Relaxed structures from a DFT study of these cases:
- MoOF4 adsorbed on amorphous TiO2 with 4.1 OH per nm²
- the reaction O-H* + MoOF4 → O-MoOF3* + HF on amorphous TiO2 with 4.1 OH per nm²
- the reaction MoOF4 → MoOF3* + F* on amorphous TiO2 with 4.1 OH per nm²

They can include metastable forms and reference structures, such as a clean host or a free molecule. Learned potentials proposed many of the starting structures, and made any amorphous part.

A slab (F4H6MoO76Ti36), relaxed in r2SCAN+rVV10 with the first 47 atoms held:
123
Lattice="13 0 0 -6.5 11.2583 0 0 0 30" pbc="T T F"
O 7.145 3.862 6
O -3.152 5.491 6.403
O 4.19 3.112 6.476
O 3.922 0.177 6.751
Ti 8.773 4.061 6.781
O -2.293 8.465 6.923
O 9.6 2.466 7.042
Ti 5.65 3.967 7.07
Ti -2.344 6.75 7.476
Ti 3.905 1.723 7.724
O 5.365 5.664 7.66
Ti -2.189 10.043 7.885
O -0.652 6.258 7.987
Ti 9.406 1.253 8.396
O 8.118 4.448 8.43
O 4.618 8.38 8.356
O 4.009 11.092 8.418
O 5.609 2.754 8.466
O 7.615 0.843 8.588
O 2.293 1.978 8.579
O -0.467 9.516 8.633
O -3.709 9.711 8.83
Ti 5.281 6.845 9.042
O 4.681 0.531 9.054
O -3.212 6.684 9.059
O 7.301 7.459 9.077
O 1.489 4.777 9.332
O 6.505 10.214 9.358
Ti 4.756 9.804 9.48
Ti 6.247 1.338 9.596
Ti 8.244 5.801 9.605
Ti 0.102 5.889 9.558
Ti -5.104 9.102 9.731
O 9.808 2.031 9.946
O 3.756 6.204 9.909
Ti 1.299 1.832 10.098
Ti 0.307 9.35 10.187
O 2.165 9.78 10.227
O -0.526 1.768 10.281
O 6.402 5.481 10.282
O 0.693 7.411 10.531
Ti 2.87 4.807 10.566
O -1.097 5.112 10.661
O 4.293 3.589 10.766
O 5.373 8.192 10.752
O -0.17 11.157 10.923
O 1.778 0.325 10.963
O 6.779 2.563 11.078
Ti 10.991 1.428 11.201
O 8.896 5.034 11.153
O -1.4 8.989 11.246
O 1.808 3.081 11.344
O 4.375 10.727 11.276
Ti 5.807 4.258 11.443
O -4.394 8.778 11.435
Ti -2.457 4.95 11.833
Ti 2.661 10.132 11.958
O 10.697 3.057 12.146
O 1.964 5.529 12.093
O 8.756 0.719 12.165
Ti 1.513 7.298 12.291
Ti -2.828 8.58 12.321
O 4.69 5.591 12.356
Ti 5.078 7.509 12.369
O 3.115 8.145 12.36
O 0.91 9.349 12.398
O -2.461 6.767 12.513
Ti -0.748 10.434 12.604
Ti 2.146 0.076 12.732
Ti 7.452 1.848 12.693
O -2.685 10.614 12.747
O 6.798 7.009 12.982
O 11.913 1.189 13.091
Ti 1.875 3.378 13.217
O 6.329 3.892 13.316
O 6.251 0.734 13.472
O 5.445 9.008 13.455
O 2.154 1.633 13.597
O -5.58 10.348 13.634
O -2.214 4.762 13.783
Ti -1.448 3.008 13.875
O 0.266 3.695 13.942
O 0.493 6.839 13.859
O -1.185 9.065 13.906
H 0.265 5.9 13.97
Ti 7.32 8.387 14.007
Ti 5.37 10.815 13.95
O 8.377 2.612 14.13
O -3.786 8.19 14.056
O 3.475 10.545 14.078
O 3.254 4.026 14.211
Ti 4.78 4.954 14.184
Ti -2.948 6.442 14.416
O 4.385 6.701 14.627
O 8.508 5.628 14.996
H 7.063 0.393 15.053
Ti 7.487 4.165 15.06
O 1.362 8.963 15.132
Ti -0.333 8.207 15.205
O 10.791 2.437 15.371
O -1.674 6.895 15.543
O 7.841 0.386 15.638
O 5.87 4.68 15.678
O 6.731 8.144 15.692
Ti 2.65 10.061 15.7
O 5.804 11.137 15.684
Ti 9.068 1.888 15.81
Ti 5.018 7.561 16.121
H 6.311 10.455 16.149
O 3.965 8.978 16.381
O 8.18 3.233 16.538
O 9.864 0.4 16.816
H 10.837 0.38 16.799
O -0.83 9.285 16.763
H -1.773 9.416 16.907
F 0.666 7.28 17.075
H 5.327 5.666 17.567
O 4.965 6.561 17.613
F 1.644 9.61 17.699
Mo 0.311 8.513 18.506
F -1.269 7.638 18.839
F -0.289 10 19.392
O 1.273 7.782 19.643

A slab (F4H6MoO76Ti36), relaxed in r2SCAN+rVV10 with the first 47 atoms held:
123
Lattice="13 0 0 -6.5 11.2583 0 0 0 30" pbc="T T F"
O 7.145 3.862 6
O -3.152 5.491 6.403
O 4.19 3.112 6.476
O 3.922 0.177 6.751
Ti 8.773 4.061 6.781
O -2.293 8.465 6.923
O 9.6 2.466 7.042
Ti 5.65 3.967 7.07
Ti -2.344 6.75 7.476
Ti 3.905 1.723 7.724
O 5.365 5.664 7.66
Ti -2.189 10.043 7.885
O -0.652 6.258 7.987
Ti 9.406 1.253 8.396
O 8.118 4.448 8.43
O 4.618 8.38 8.356
O 4.009 11.092 8.418
O 5.609 2.754 8.466
O 7.615 0.843 8.588
O 2.293 1.978 8.579
O -0.467 9.516 8.633
O -3.709 9.711 8.83
Ti 5.281 6.845 9.042
O 4.681 0.531 9.054
O -3.212 6.684 9.059
O 7.301 7.459 9.077
O 1.489 4.777 9.332
O 6.505 10.214 9.358
Ti 4.756 9.804 9.48
Ti 6.247 1.338 9.596
Ti 8.244 5.801 9.605
Ti 0.102 5.889 9.558
Ti -5.104 9.102 9.731
O 9.808 2.031 9.946
O 3.756 6.204 9.909
Ti 1.299 1.832 10.098
Ti 0.307 9.35 10.187
O 2.165 9.78 10.227
O -0.526 1.768 10.281
O 6.402 5.481 10.282
O 0.693 7.411 10.531
Ti 2.87 4.807 10.566
O -1.097 5.112 10.661
O 4.293 3.589 10.766
O 5.373 8.192 10.752
O -0.17 11.157 10.923
O 1.778 0.325 10.963
O 6.771 2.563 11.091
O 8.898 5.014 11.143
Ti 10.989 1.432 11.202
O -1.406 8.974 11.223
O 1.826 3.081 11.326
O 4.387 10.734 11.268
Ti 5.801 4.259 11.447
O -4.397 8.799 11.441
Ti -2.458 4.945 11.826
Ti 2.674 10.112 11.944
O 1.962 5.527 12.094
O 8.77 0.707 12.156
O 10.678 3.061 12.169
Ti 1.488 7.289 12.312
Ti -2.812 8.591 12.311
O 4.672 5.6 12.356
Ti 5.056 7.519 12.363
O 3.112 8.14 12.367
O 0.925 9.335 12.392
O -2.524 6.758 12.5
Ti 2.165 0.068 12.724
Ti 7.445 1.796 12.681
Ti -0.733 10.374 12.651
O -2.679 10.604 12.741
O 6.775 7.005 12.992
O 11.927 1.209 13.088
Ti 1.891 3.369 13.195
O 6.283 3.898 13.33
O 5.447 9.02 13.441
O 6.276 0.681 13.501
O 2.191 1.627 13.578
O -5.58 10.356 13.644
O -2.214 4.793 13.801
Ti -1.455 3.035 13.886
O 0.268 3.664 13.852
O 0.473 6.877 13.87
O -1.187 8.992 13.858
Ti 5.444 10.841 13.926
Ti 7.287 8.382 14.012
O 3.515 10.572 14.035
O 8.335 2.594 14.129
H 0.417 5.938 14.116
O -3.808 8.181 14.062
O 3.226 4.052 14.229
Ti 4.74 4.982 14.186
Ti -3.046 6.448 14.371
O 4.355 6.728 14.648
O 8.444 5.637 14.884
Ti 7.415 4.151 15.027
H 7.065 0.388 15.121
O 1.372 9.097 15.163
O 10.765 2.447 15.372
Ti -0.268 8.354 15.352
Ti 2.738 10.155 15.634
O 7.855 0.41 15.689
O 5.834 4.686 15.682
O -1.84 6.832 15.725
O 6.685 8.151 15.695
O 5.797 11.151 15.679
Ti 9.044 1.935 15.82
Ti 4.972 7.59 16.147
F -0.431 4.636 16.235
H 6.339 10.505 16.154
O 3.902 9.003 16.442
O 8.128 3.274 16.52
O -1.015 9.437 16.571
F 0.389 7.083 16.694
O 9.861 0.428 16.831
H 10.833 0.433 16.853
Mo -1.297 5.868 17.335
H -1.161 9.23 17.501
O -2.698 5.011 17.591
H 5.329 5.675 17.564
O 4.966 6.57 17.618
F -1.68 7.393 18.342
F -0.19 5.319 18.697

A slab (F4H6MoO76Ti36), relaxed in r2SCAN+rVV10 with the first 47 atoms held:
123
Lattice="13 0 0 -6.5 11.2583 0 0 0 30" pbc="T T F"
O 7.145 3.862 6
O -3.152 5.491 6.403
O 4.19 3.112 6.476
O 3.922 0.177 6.751
Ti 8.773 4.061 6.781
O -2.293 8.465 6.923
O 9.6 2.466 7.042
Ti 5.65 3.967 7.07
Ti -2.344 6.75 7.476
Ti 3.905 1.723 7.724
O 5.365 5.664 7.66
Ti -2.189 10.043 7.885
O -0.652 6.258 7.987
Ti 9.406 1.253 8.396
O 8.118 4.448 8.43
O 4.618 8.38 8.356
O 4.009 11.092 8.418
O 5.609 2.754 8.466
O 7.615 0.843 8.588
O 2.293 1.978 8.579
O -0.467 9.516 8.633
O -3.709 9.711 8.83
Ti 5.281 6.845 9.042
O 4.681 0.531 9.054
O -3.212 6.684 9.059
O 7.301 7.459 9.077
O 1.489 4.777 9.332
O 6.505 10.214 9.358
Ti 4.756 9.804 9.48
Ti 6.247 1.338 9.596
Ti 8.244 5.801 9.605
Ti 0.102 5.889 9.558
Ti -5.104 9.102 9.731
O 9.808 2.031 9.946
O 3.756 6.204 9.909
Ti 1.299 1.832 10.098
Ti 0.307 9.35 10.187
O 2.165 9.78 10.227
O -0.526 1.768 10.281
O 6.402 5.481 10.282
O 0.693 7.411 10.531
Ti 2.87 4.807 10.566
O -1.097 5.112 10.661
O 4.293 3.589 10.766
O 5.373 8.192 10.752
O -0.17 11.157 10.923
O 1.778 0.325 10.963
O 6.777 2.565 11.076
Ti 10.99 1.427 11.202
O 8.905 5.043 11.156
O -1.374 8.959 11.222
O 1.806 3.085 11.34
O 4.381 10.727 11.278
Ti 5.806 4.261 11.446
O -4.383 8.754 11.421
Ti -2.45 4.948 11.841
Ti 2.658 10.135 11.957
O 1.949 5.524 12.102
O 8.757 0.729 12.164
O 10.699 3.059 12.155
Ti 1.508 7.299 12.292
Ti -2.807 8.566 12.294
O 4.675 5.58 12.364
Ti 5.064 7.499 12.36
O 3.114 8.137 12.351
O 0.925 9.369 12.437
O -2.419 6.754 12.53
Ti -0.76 10.458 12.586
O -2.674 10.624 12.624
Ti 2.152 0.062 12.735
Ti 7.453 1.857 12.691
O 6.785 6.982 12.97
O 11.879 1.179 13.099
Ti 1.863 3.382 13.213
O 6.341 3.89 13.314
O 6.255 0.741 13.475
O 5.424 8.964 13.479
O 2.14 1.63 13.568
O -5.628 10.334 13.592
O -2.222 4.755 13.805
O -1.223 9.082 13.849
Ti -1.464 2.999 13.894
O 0.528 6.954 13.893
Ti 5.4 10.795 13.936
O 0.253 3.662 13.956
H 0.301 6.022 14.046
O -3.793 8.155 14.01
Ti 7.308 8.352 13.997
O 3.447 10.488 14.044
O 8.375 2.6 14.146
O 3.248 4.012 14.212
Ti 4.769 4.948 14.193
Ti -2.932 6.449 14.43
O 4.356 6.679 14.66
H 7.06 0.413 15.029
O 8.526 5.628 14.991
Ti 7.49 4.17 15.057
Ti -0.466 8.323 15.254
F -3.238 10.626 15.292
O 10.77 2.425 15.399
O 1.255 8.937 15.546
O 7.813 0.374 15.648
O -1.611 6.892 15.555
O 5.877 4.671 15.677
O 6.725 8.067 15.67
Ti 2.667 10.059 15.661
O 5.786 11.154 15.654
Ti 9.051 1.888 15.821
Ti 5.007 7.572 16.129
H 6.569 10.914 16.175
O 3.921 8.984 16.411
O 8.177 3.235 16.546
O -1.178 9.481 16.639
O 9.813 0.334 16.821
F -3.611 8.494 16.794
H 10.785 0.3 16.864
H -0.523 10.099 16.986
Mo -3.256 10.272 17.134
F 4.245 0.563 17.339
O -4.823 10.822 17.366
H 5.353 5.676 17.571
O 4.965 6.561 17.607
F -2.789 9.841 18.863

A slab (F4H6MoO76Ti36), relaxed in r2SCAN+rVV10 with the first 47 atoms held:
123
Lattice="13 0 0 -6.5 11.2583 0 0 0 30" pbc="T T F"
O 7.145 3.862 6
O -3.152 5.491 6.403
O 4.19 3.112 6.476
O 3.922 0.177 6.751
Ti 8.773 4.061 6.781
O -2.293 8.465 6.923
O 9.6 2.466 7.042
Ti 5.65 3.967 7.07
Ti -2.344 6.75 7.476
Ti 3.905 1.723 7.724
O 5.365 5.664 7.66
Ti -2.189 10.043 7.885
O -0.652 6.258 7.987
Ti 9.406 1.253 8.396
O 8.118 4.448 8.43
O 4.618 8.38 8.356
O 4.009 11.092 8.418
O 5.609 2.754 8.466
O 7.615 0.843 8.588
O 2.293 1.978 8.579
O -0.467 9.516 8.633
O -3.709 9.711 8.83
Ti 5.281 6.845 9.042
O 4.681 0.531 9.054
O -3.212 6.684 9.059
O 7.301 7.459 9.077
O 1.489 4.777 9.332
O 6.505 10.214 9.358
Ti 4.756 9.804 9.48
Ti 6.247 1.338 9.596
Ti 8.244 5.801 9.605
Ti 0.102 5.889 9.558
Ti -5.104 9.102 9.731
O 9.808 2.031 9.946
O 3.756 6.204 9.909
Ti 1.299 1.832 10.098
Ti 0.307 9.35 10.187
O 2.165 9.78 10.227
O -0.526 1.768 10.281
O 6.402 5.481 10.282
O 0.693 7.411 10.531
Ti 2.87 4.807 10.566
O -1.097 5.112 10.661
O 4.293 3.589 10.766
O 5.373 8.192 10.752
O -0.17 11.157 10.923
O 1.778 0.325 10.963
O 6.779 2.567 11.065
Ti 10.992 1.427 11.204
O 8.9 5.041 11.156
O 1.807 3.082 11.346
O -1.399 8.987 11.254
O 4.371 10.726 11.277
Ti 5.807 4.26 11.441
O -4.398 8.77 11.434
Ti -2.454 4.951 11.837
Ti 2.657 10.137 11.961
O 10.689 3.061 12.15
O 1.968 5.535 12.092
O 8.754 0.718 12.157
Ti 1.52 7.302 12.283
Ti -2.841 8.575 12.322
O 4.7 5.593 12.36
Ti 5.087 7.515 12.374
O 3.118 8.146 12.362
O 0.909 9.345 12.391
O -2.452 6.767 12.522
Ti -0.757 10.425 12.597
Ti 2.142 0.073 12.738
Ti 7.445 1.848 12.678
O -2.688 10.598 12.756
O 6.807 7.024 12.973
O 11.901 1.187 13.089
Ti 1.876 3.371 13.22
O 6.338 3.879 13.308
O 6.257 0.727 13.468
O 5.44 9.012 13.469
O 2.159 1.631 13.603
O -5.572 10.35 13.643
O -2.196 4.769 13.79
O 0.468 6.813 13.84
Ti -1.45 2.995 13.875
O 0.266 3.688 13.943
H 0.225 5.875 13.932
O -1.148 9.077 13.93
Ti 7.325 8.401 14.005
Ti 5.312 10.815 13.979
O 8.364 2.578 14.13
O -3.778 8.183 14.05
O 3.46 10.578 14.13
O 3.258 4.025 14.207
Ti 4.789 4.943 14.183
Ti -2.947 6.44 14.425
O 4.405 6.685 14.638
H 7.124 0.396 14.933
O 8.519 5.609 14.99
Ti 7.497 4.141 15.06
O 1.397 8.907 15.095
Ti -0.299 8.153 15.174
O 10.77 2.427 15.361
O -1.677 6.923 15.565
O 7.771 0.348 15.664
O 5.882 4.657 15.675
O 6.765 8.118 15.689
O 5.803 11.172 15.695
Ti 9.057 1.846 15.807
Ti 2.629 9.999 15.808
Ti 5.061 7.535 16.128
H 6.394 10.559 16.152
O 4.02 8.966 16.363
O 8.184 3.203 16.535
H -0.302 10.319 16.567
O -0.733 9.463 16.746
O 9.865 0.402 16.825
H 10.84 0.383 16.78
F 0.538 7.334 17.077
H 5.362 5.647 17.597
O 5.009 6.547 17.625
F 1.715 9.653 17.596
Mo 0.058 8.656 18.415
O -1.318 7.854 18.88
F -0.216 10.257 19.253
F 1.298 7.959 19.557

A slab (F4H6MoO76Ti36), relaxed in r2SCAN+rVV10 with the first 47 atoms held:
123
Lattice="13 0 0 -6.5 11.2583 0 0 0 30" pbc="T T F"
O 7.145 3.862 6
O -3.152 5.491 6.403
O 4.19 3.112 6.476
O 3.922 0.177 6.751
Ti 8.773 4.061 6.781
O -2.293 8.465 6.923
O 9.6 2.466 7.042
Ti 5.65 3.967 7.07
Ti -2.344 6.75 7.476
Ti 3.905 1.723 7.724
O 5.365 5.664 7.66
Ti -2.189 10.043 7.885
O -0.652 6.258 7.987
Ti 9.406 1.253 8.396
O 8.118 4.448 8.43
O 4.618 8.38 8.356
O 4.009 11.092 8.418
O 5.609 2.754 8.466
O 7.615 0.843 8.588
O 2.293 1.978 8.579
O -0.467 9.516 8.633
O -3.709 9.711 8.83
Ti 5.281 6.845 9.042
O 4.681 0.531 9.054
O -3.212 6.684 9.059
O 7.301 7.459 9.077
O 1.489 4.777 9.332
O 6.505 10.214 9.358
Ti 4.756 9.804 9.48
Ti 6.247 1.338 9.596
Ti 8.244 5.801 9.605
Ti 0.102 5.889 9.558
Ti -5.104 9.102 9.731
O 9.808 2.031 9.946
O 3.756 6.204 9.909
Ti 1.299 1.832 10.098
Ti 0.307 9.35 10.187
O 2.165 9.78 10.227
O -0.526 1.768 10.281
O 6.402 5.481 10.282
O 0.693 7.411 10.531
Ti 2.87 4.807 10.566
O -1.097 5.112 10.661
O 4.293 3.589 10.766
O 5.373 8.192 10.752
O -0.17 11.157 10.923
O 1.778 0.325 10.963
O 6.776 2.565 11.083
Ti 10.989 1.429 11.2
O 8.902 5.034 11.152
O -1.401 8.982 11.23
O 1.825 3.08 11.33
O 4.385 10.731 11.272
Ti 5.804 4.259 11.446
O -4.393 8.778 11.435
Ti -2.454 4.951 11.834
Ti 2.666 10.12 11.952
O 1.956 5.526 12.095
O 8.763 0.715 12.159
O 10.684 3.06 12.158
Ti 1.489 7.291 12.317
Ti -2.816 8.584 12.314
O 4.674 5.591 12.358
Ti 5.058 7.509 12.361
O 3.109 8.132 12.364
O 0.924 9.349 12.408
O -2.472 6.763 12.521
Ti -0.742 10.409 12.624
Ti 2.155 0.071 12.726
Ti 7.451 1.826 12.685
O -2.686 10.61 12.733
O 6.779 6.993 12.994
O 11.909 1.194 13.089
Ti 1.889 3.373 13.198
O 6.312 3.897 13.323
O 5.444 9.001 13.444
O 6.261 0.716 13.482
O 2.179 1.629 13.583
O -5.59 10.347 13.628
O -2.218 4.773 13.801
Ti -1.462 3.02 13.882
O 0.261 3.658 13.857
O 0.486 6.882 13.89
O -1.185 9.038 13.866
Ti 5.419 10.819 13.918
Ti 7.302 8.371 14.008
O 3.486 10.527 14.023
O 8.363 2.608 14.128
H 0.328 5.937 14.056
O -3.798 8.183 14.056
O 3.24 4.04 14.227
Ti 4.759 4.969 14.188
Ti -2.981 6.452 14.409
O 4.36 6.712 14.648
O 8.49 5.638 14.949
Ti 7.458 4.166 15.04
H 7.059 0.392 15.076
Ti -0.366 8.339 15.328
O 1.346 9.009 15.256
O 10.776 2.428 15.38
O 7.851 0.391 15.641
Ti 2.701 10.106 15.629
O 5.86 4.686 15.679
O -1.739 6.856 15.654
O 6.696 8.152 15.693
O 5.781 11.119 15.67
Ti 9.052 1.911 15.813
Ti 4.983 7.582 16.139
H 6.293 10.44 16.135
F -0.353 4.639 16.267
O 3.912 8.99 16.434
O 8.148 3.249 16.527
O -1.035 9.401 16.609
O 9.837 0.389 16.824
H 10.809 0.377 16.85
F 0.389 7.022 16.929
H -1.492 9.167 17.423
F -2.647 4.956 17.48
H 5.346 5.67 17.538
Mo -1.04 5.837 17.502
O 4.972 6.559 17.613
F -1.823 7.324 18.304
O -0.291 5.226 18.85

A slab (F4H6MoO76Ti36), relaxed in r2SCAN+rVV10 with the first 47 atoms held:
123
Lattice="13 0 0 -6.5 11.2583 0 0 0 30" pbc="T T F"
O 7.145 3.862 6
O -3.152 5.491 6.403
O 4.19 3.112 6.476
O 3.922 0.177 6.751
Ti 8.773 4.061 6.781
O -2.293 8.465 6.923
O 9.6 2.466 7.042
Ti 5.65 3.967 7.07
Ti -2.344 6.75 7.476
Ti 3.905 1.723 7.724
O 5.365 5.664 7.66
Ti -2.189 10.043 7.885
O -0.652 6.258 7.987
Ti 9.406 1.253 8.396
O 8.118 4.448 8.43
O 4.618 8.38 8.356
O 4.009 11.092 8.418
O 5.609 2.754 8.466
O 7.615 0.843 8.588
O 2.293 1.978 8.579
O -0.467 9.516 8.633
O -3.709 9.711 8.83
Ti 5.281 6.845 9.042
O 4.681 0.531 9.054
O -3.212 6.684 9.059
O 7.301 7.459 9.077
O 1.489 4.777 9.332
O 6.505 10.214 9.358
Ti 4.756 9.804 9.48
Ti 6.247 1.338 9.596
Ti 8.244 5.801 9.605
Ti 0.102 5.889 9.558
Ti -5.104 9.102 9.731
O 9.808 2.031 9.946
O 3.756 6.204 9.909
Ti 1.299 1.832 10.098
Ti 0.307 9.35 10.187
O 2.165 9.78 10.227
O -0.526 1.768 10.281
O 6.402 5.481 10.282
O 0.693 7.411 10.531
Ti 2.87 4.807 10.566
O -1.097 5.112 10.661
O 4.293 3.589 10.766
O 5.373 8.192 10.752
O -0.17 11.157 10.923
O 1.778 0.325 10.963
O 6.785 2.572 11.134
Ti 10.99 1.43 11.203
O 8.889 5.05 11.161
O 1.807 3.084 11.341
O -1.412 8.992 11.263
O 4.374 10.734 11.258
Ti 5.805 4.249 11.434
O -4.418 8.782 11.45
Ti -2.457 4.968 11.833
Ti 2.671 10.101 11.936
O 10.691 3.063 12.145
O 1.965 5.523 12.089
O 8.807 0.699 12.239
O 4.654 5.612 12.29
Ti 1.51 7.307 12.293
O 3.132 8.175 12.325
Ti -2.839 8.592 12.33
Ti 5.062 7.55 12.364
O 0.92 9.317 12.354
O -2.443 6.782 12.515
Ti 2.152 0.072 12.745
Ti 7.472 1.795 12.716
Ti -0.736 10.349 12.692
O -2.702 10.597 12.768
O 6.775 6.979 13.016
O 11.924 1.202 13.113
Ti 1.853 3.384 13.209
O 6.182 3.942 13.415
O 5.524 9.052 13.376
O 6.272 0.7 13.499
O 2.169 1.648 13.586
O -5.531 10.359 13.737
O -2.205 4.775 13.767
O 0.548 6.888 13.85
Ti -1.468 3.021 13.873
O 0.257 3.683 13.95
H 0.385 5.95 14.04
Ti 7.306 8.359 14.017
O -1.14 9.073 13.958
Ti 5.428 10.84 13.993
O 8.283 2.716 14.14
Ti 4.696 5.014 14.071
O -3.812 8.165 14.07
O 3.217 4.054 14.237
O 3.604 10.523 14.176
Ti -2.887 6.458 14.422
O 4.218 6.834 14.417
O 1.361 9.211 14.949
O 8.538 5.599 14.998
H 7.061 0.415 15.055
Ti 7.379 4.296 15.086
O 10.701 2.539 15.368
Ti -0.247 8.225 15.407
O -1.622 6.863 15.531
O 7.853 0.452 15.625
O 5.782 5.248 15.641
O 6.582 8.036 15.687
Ti 2.603 10.113 15.723
Ti 8.991 1.996 15.829
O 5.795 11.145 15.758
Ti 5.001 7.204 15.97
H 6.615 10.843 16.162
O 7.979 3.315 16.534
F 1.133 7.255 16.537
O 3.676 8.529 16.506
O 9.87 0.535 16.794
H 10.843 0.557 16.75
O -0.766 9.222 16.79
O 4.172 6.486 17.565
F 1.914 9.677 17.56
H -0.354 9.189 17.665
H 4.054 5.589 17.896
Mo 2.581 7.81 18.091
F 2.175 6.096 18.732
F 0.945 8.109 18.965
O 3.517 8.438 19.301

A slab (F3H5MoO76Ti36), relaxed in r2SCAN+rVV10 with the first 47 atoms held:
121
Lattice="13 0 0 -6.5 11.2583 0 0 0 30" pbc="T T F"
O 7.145 3.862 6
O -3.152 5.491 6.403
O 4.19 3.112 6.476
O 3.922 0.177 6.751
Ti 8.773 4.061 6.781
O -2.293 8.465 6.923
O 9.6 2.466 7.042
Ti 5.65 3.967 7.07
Ti -2.344 6.75 7.476
Ti 3.905 1.723 7.724
O 5.365 5.664 7.66
Ti -2.189 10.043 7.885
O -0.652 6.258 7.987
Ti 9.406 1.253 8.396
O 8.118 4.448 8.43
O 4.618 8.38 8.356
O 4.009 11.092 8.418
O 5.609 2.754 8.466
O 7.615 0.843 8.588
O 2.293 1.978 8.579
O -0.467 9.516 8.633
O -3.709 9.711 8.83
Ti 5.281 6.845 9.042
O 4.681 0.531 9.054
O -3.212 6.684 9.059
O 7.301 7.459 9.077
O 1.489 4.777 9.332
O 6.505 10.214 9.358
Ti 4.756 9.804 9.48
Ti 6.247 1.338 9.596
Ti 8.244 5.801 9.605
Ti 0.102 5.889 9.558
Ti -5.104 9.102 9.731
O 9.808 2.031 9.946
O 3.756 6.204 9.909
Ti 1.299 1.832 10.098
Ti 0.307 9.35 10.187
O 2.165 9.78 10.227
O -0.526 1.768 10.281
O 6.402 5.481 10.282
O 0.693 7.411 10.531
Ti 2.87 4.807 10.566
O -1.097 5.112 10.661
O 4.293 3.589 10.766
O 5.373 8.192 10.752
O -0.17 11.157 10.923
O 1.778 0.325 10.963
O 6.777 2.559 11.08
O 8.891 5.024 11.15
Ti 10.99 1.427 11.201
O -1.402 8.99 11.221
O 1.808 3.083 11.343
O 4.377 10.726 11.279
Ti 5.81 4.255 11.441
O -4.392 8.793 11.435
Ti -2.461 4.945 11.827
Ti 2.659 10.139 11.955
O 10.695 3.055 12.146
O 1.957 5.534 12.095
O 8.758 0.724 12.163
Ti 1.515 7.304 12.293
Ti -2.815 8.578 12.313
O 4.69 5.584 12.357
Ti 5.078 7.504 12.366
O 3.114 8.141 12.358
O 0.915 9.347 12.401
O -2.468 6.761 12.5
Ti -0.748 10.431 12.603
Ti 2.146 0.064 12.729
Ti 7.451 1.849 12.699
O -2.677 10.622 12.741
O 6.797 7.007 12.973
O 11.906 1.188 13.094
Ti 1.87 3.369 13.216
O 6.334 3.881 13.313
O 6.271 0.718 13.486
O 5.434 8.999 13.457
O 2.14 1.623 13.59
O -5.592 10.342 13.628
O -2.226 4.762 13.778
O -1.201 9.006 13.831
Ti -1.449 3.011 13.876
O 0.263 3.698 13.943
O 0.541 6.878 13.916
Ti 5.373 10.809 13.944
H 0.31 5.94 14.032
O -3.793 8.182 14.043
Ti 7.317 8.381 14.004
O 8.374 2.6 14.148
O 3.466 10.547 14.083
O 3.252 4.014 14.206
Ti 4.777 4.941 14.182
Ti -2.964 6.442 14.403
O 4.383 6.684 14.631
O 8.492 5.636 14.978
H 7.083 0.417 15.076
Ti 7.484 4.163 15.063
Ti -0.388 8.207 15.206
O 1.258 9.091 15.213
O 10.798 2.452 15.378
O -1.678 6.882 15.535
O 7.83 0.413 15.701
O 5.866 4.664 15.677
O 6.724 8.131 15.686
Ti 2.67 10.085 15.717
O 5.806 11.134 15.678
Ti 9.077 1.91 15.83
Ti 5.017 7.547 16.124
H 6.356 10.489 16.143
O 3.942 8.956 16.367
O 8.2 3.264 16.549
O -1.242 9.58 16.509
O 9.895 0.41 16.805
H 10.87 0.392 16.774
F 0.295 7.793 17.185
H 5.348 5.658 17.589
O 4.981 6.552 17.614
Mo -0.161 9.632 17.889
F 1.744 9.727 17.852
F 6.325 0.176 18.261
O -0.916 9.031 19.245
